Relaxed surfaces of KBeN (Cmce)

Miller indices refer to the conventional cell with roughly a = 9.6 Å, b = 5.8 Å, c = 5.8 Å. A slab's termination, or an adsorbate's site, needn't be the most stable one. Unless it was free, the lattice is the bulk crystal's, which may come from another functional.

A (100) slab (12 Be, 12 K and 12 N atoms), relaxed in r2SCAN with the first 12 atoms held:
36
Lattice="5.7571 0 0 0 5.7626 0 0 0 28.8906" pbc="T T F"
K 0 0 12.677
K 2.879 2.881 12.677
Be 3.624 0.747 14.445
N 1.935 0.941 14.445
N 4.814 1.94 14.445
Be 0.746 2.134 14.445
Be 5.011 3.629 14.445
N 0.943 3.822 14.445
N 3.822 4.821 14.445
Be 2.133 5.015 14.445
K 0 0 16.213
K 2.879 2.881 16.213
K 2.879 0 7.761
K 0 2.881 7.761
Be 0.743 0.744 9.54
Be 3.621 2.137 9.54
Be 2.136 3.625 9.54
Be 5.015 5.019 9.54
N 4.808 0.947 9.566
N 1.93 1.934 9.566
N 3.827 3.829 9.566
N 0.949 4.815 9.566
K 2.879 0 11.318
K 0 2.881 11.318
K 2.879 0 17.572
K 0 2.881 17.572
N 4.808 0.947 19.324
N 1.93 1.934 19.324
N 3.827 3.829 19.324
N 0.949 4.815 19.324
Be 0.743 0.744 19.351
Be 3.621 2.137 19.351
Be 2.136 3.625 19.351
Be 5.015 5.019 19.351
K 2.879 0 21.13
K 0 2.881 21.13
